Relaxed structures: R3m MoS2(0001) on R-3m MgCN2(01-12)

10 cells of MoS2(0001) on 5 of MgCN2(01-12), with [4-510] along [4-3-11]; the film is strained by −1.9% and −4.3% in the plane and +2.0% along its normal. The learned potential PET-MAD placed the film on the substrate, for up to three pairs of terminations. DFT then relaxed up to 6 Å on each side of the interface, with the rest of the substrate held and the rest of the film rigid, and the same atoms of each slab alone.

The strained slab of R3m MoS2(0001) alone (40 Mo and 80 S atoms), relaxed in r2SCAN+rVV10:
120
Lattice="-6.4857 5.0642 0 -3.2429 -10.1284 0 0 0 35.84" pbc="T T F"
S -3.343 -7.394 6.966
S -6.262 -6.382 6.966
S -9.181 -5.37 6.967
S -3.992 -4.357 6.966
S -6.911 -3.343 6.966
S -1.722 -2.331 6.966
S -4.641 -1.318 6.966
S -7.559 -0.306 6.966
S -2.371 0.707 6.966
S -5.289 1.721 6.966
Mo -5.08 -7.732 8.551
Mo -2.81 -5.706 8.552
Mo -5.729 -4.693 8.551
Mo -8.647 -3.68 8.551
Mo -3.459 -2.667 8.551
Mo -6.377 -1.655 8.552
Mo -1.189 -0.642 8.552
Mo -4.107 0.371 8.551
Mo -7.026 1.384 8.551
Mo -4.756 3.409 8.552
S -3.343 -7.396 10.136
S -6.261 -6.384 10.136
S -9.18 -5.371 10.136
S -3.991 -4.359 10.136
S -6.91 -3.345 10.136
S -1.721 -2.332 10.136
S -4.64 -1.32 10.136
S -7.558 -0.307 10.136
S -2.37 0.706 10.136
S -5.288 1.719 10.136
S -3.846 -9.095 13.171
S -4.495 -6.057 13.171
S -7.413 -5.044 13.171
S -2.225 -4.031 13.171
S -5.143 -3.018 13.171
S -8.062 -2.006 13.171
S -2.873 -0.993 13.171
S -5.792 0.02 13.171
S -3.522 2.046 13.171
S -6.441 3.059 13.171
Mo -3.314 -7.402 14.757
Mo -6.233 -6.389 14.757
Mo -9.152 -5.377 14.757
Mo -3.963 -4.364 14.757
Mo -6.881 -3.351 14.757
Mo -1.693 -2.338 14.757
Mo -4.612 -1.325 14.757
Mo -7.53 -0.312 14.757
Mo -2.341 0.7 14.757
Mo -5.26 1.713 14.757
S -3.849 -9.095 16.342
S -4.497 -6.056 16.342
S -7.416 -5.044 16.342
S -2.227 -4.031 16.342
S -5.146 -3.018 16.342
S -8.064 -2.005 16.342
S -2.876 -0.992 16.342
S -5.794 0.021 16.342
S -3.524 2.046 16.342
S -6.443 3.059 16.342
S -5.035 -7.745 19.498
S -2.765 -5.719 19.498
S -5.684 -4.706 19.498
S -8.602 -3.694 19.498
S -3.414 -2.681 19.498
S -6.332 -1.668 19.498
S -1.144 -0.655 19.498
S -4.062 0.358 19.498
S -6.981 1.371 19.498
S -4.711 3.396 19.498
Mo -3.855 -9.09 21.084
Mo -4.503 -6.052 21.084
Mo -7.422 -5.039 21.084
Mo -2.233 -4.026 21.084
Mo -5.152 -3.013 21.084
Mo -8.071 -2 21.084
Mo -2.882 -0.988 21.084
Mo -5.801 0.025 21.084
Mo -3.531 2.051 21.084
Mo -6.449 3.064 21.084
S -5.038 -7.744 22.669
S -2.768 -5.719 22.669
S -5.686 -4.706 22.669
S -8.605 -3.693 22.669
S -3.416 -2.68 22.669
S -6.335 -1.667 22.669
S -1.146 -0.655 22.669
S -4.065 0.358 22.669
S -6.983 1.371 22.669
S -4.713 3.397 22.669
S -3.267 -7.422 25.704
S -6.186 -6.41 25.704
S -9.104 -5.397 25.704
S -3.916 -4.384 25.704
S -6.834 -3.371 25.704
S -1.646 -2.358 25.704
S -4.564 -1.345 25.704
S -7.483 -0.332 25.704
S -2.294 0.68 25.704
S -5.213 1.693 25.704
Mo -5.005 -7.753 27.288
Mo -2.735 -5.727 27.288
Mo -5.653 -4.714 27.288
Mo -8.572 -3.702 27.288
Mo -3.383 -2.689 27.288
Mo -6.302 -1.676 27.288
Mo -1.113 -0.663 27.288
Mo -4.032 0.35 27.288
Mo -6.95 1.363 27.288
Mo -4.681 3.388 27.288
S -3.27 -7.42 28.874
S -6.189 -6.407 28.874
S -9.107 -5.395 28.874
S -3.918 -4.382 28.874
S -6.837 -3.369 28.874
S -1.649 -2.356 28.874
S -4.567 -1.343 28.874
S -7.486 -0.33 28.874
S -2.297 0.682 28.874
S -5.216 1.695 28.874
